Relaxed structures from a DFT study of one HCl molecule on free-standing graphene with a six-atom hole (one ring) whose 6 rim atoms are replaced by N

They can include metastable forms, forms that only their symmetry keeps from distorting, and reference structures, such as a clean host or a free molecule. Many lattices were held, and may come from another functional. Learned potentials proposed many of the starting structures, and made any amorphous part.

A sheet (60 C, 1 Cl, 1 H and 6 N atoms), relaxed in r2SCAN+rVV10:
68
Lattice="14.7365 0 0 -7.3683 12.7622 0 0 0 14" pbc="T T F"
C 3.591 0.789 0.023
C 6.106 0.753 0.029
C 8.579 0.753 0.027
C 11.093 0.789 0.016
N 2.432 1.466 0.014
C 4.861 1.458 0.028
C 7.342 1.458 0.029
C 9.824 1.458 0.024
N 12.253 1.466 0.006
C 2.426 2.808 0.018
C 12.259 2.809 0.014
N -0.026 2.885 0.005
C 4.872 2.874 0.028
C 7.342 2.884 0.029
C 9.813 2.874 0.026
C -1.192 3.552 0.013
C 1.14 3.55 0.015
C 3.64 3.573 0.025
C 6.112 3.59 0.029
C 8.572 3.59 0.029
C 11.044 3.573 0.023
C -1.247 4.985 0.023
C 1.195 4.985 0.023
C 3.652 5.003 0.027
C 6.115 5.009 0.03
C 8.57 5.009 0.03
C 11.033 5.004 0.027
C -2.48 5.71 0.027
C -0.026 5.702 0.025
C 2.428 5.71 0.027
C 4.88 5.722 0.029
C 7.342 5.721 0.031
C 9.804 5.722 0.03
C -2.488 7.133 0.03
C -0.026 7.134 0.029
C 2.436 7.133 0.029
C 4.889 7.145 0.03
C 9.796 7.145 0.031
C 7.342 7.153 0.031
C -1.253 7.846 0.03
C 1.201 7.846 0.029
C -3.716 7.852 0.031
C 3.664 7.852 0.03
C 6.121 7.87 0.03
C 8.563 7.871 0.031
C -3.728 9.282 0.031
C -1.256 9.265 0.03
C 1.204 9.265 0.03
C 3.676 9.282 0.029
C 6.178 9.305 0.027
C 8.507 9.304 0.029
C -4.942 10.048 0.029
C -2.496 9.981 0.031
C -0.026 9.972 0.03
C 2.445 9.981 0.029
C 4.891 10.048 0.024
N 7.342 9.97 0.025
N -4.936 11.39 0.024
C -2.507 11.397 0.03
C -0.026 11.398 0.03
C 2.455 11.397 0.026
N 4.884 11.39 0.016
C -3.777 12.066 0.026
C -1.262 12.102 0.03
C 1.21 12.102 0.028
C 3.725 12.066 0.019
H 14.439 0.45 1.074
Cl 14.526 0.338 2.356

A sheet (60 C, 1 Cl, 1 H and 6 N atoms), relaxed in r2SCAN+rVV10:
68
Lattice="14.7365 0 0 -7.3683 12.7622 0 0 0 14" pbc="T T F"
C 3.623 0.744 5.847
C 11.124 0.745 5.839
N 2.463 1.422 5.846
C 9.854 1.414 5.849
N 12.283 1.421 5.832
N 0.006 2.841 5.837
C 2.456 2.765 5.847
C 12.289 2.763 5.841
C -1.161 3.506 5.843
C 1.17 3.508 5.846
C 6.151 7.826 5.849
C 3.706 9.238 5.848
C 6.207 9.261 5.839
C 8.537 9.26 5.841
N 7.372 9.926 5.831
C -4.913 10.004 5.843
C 4.92 10.004 5.838
N -4.906 11.347 5.836
N 4.914 11.345 5.829
C 2.485 11.353 5.848
C -3.745 12.021 5.846
C 3.755 12.021 5.838
C 6.136 0.709 5.853
C 8.609 0.709 5.852
C 4.891 1.414 5.85
C 7.372 1.413 5.853
C 4.902 2.83 5.852
C 7.372 2.839 5.854
C 9.843 2.83 5.852
C 3.67 3.529 5.85
C 6.142 3.546 5.854
C 8.602 3.546 5.854
C 11.075 3.529 5.85
C -1.217 4.94 5.852
C 1.225 4.941 5.853
C 3.682 4.959 5.853
C 6.145 4.965 5.854
C 8.599 4.965 5.855
C 11.063 4.959 5.854
C -2.45 5.666 5.854
C 0.004 5.658 5.854
C 2.458 5.667 5.854
C 4.91 5.678 5.853
C 7.372 5.677 5.854
C 9.835 5.678 5.855
C -2.458 7.089 5.856
C 0.004 7.09 5.856
C 2.466 7.089 5.855
C 4.919 7.101 5.852
C 7.372 7.109 5.851
C 9.826 7.101 5.854
C -3.686 7.808 5.854
C -1.223 7.802 5.857
C 1.231 7.802 5.856
C 3.694 7.808 5.852
C 8.593 7.827 5.85
C -3.699 9.239 5.852
C -1.226 9.22 5.856
C 1.234 9.221 5.855
C -2.467 9.937 5.854
C 0.004 9.927 5.856
C 2.474 9.937 5.851
C -2.476 11.353 5.853
C 0.004 11.353 5.855
C -1.232 12.058 5.854
C 1.24 12.058 5.852
H 0.698 0.402 6.929
Cl 0.384 0.22 8.171
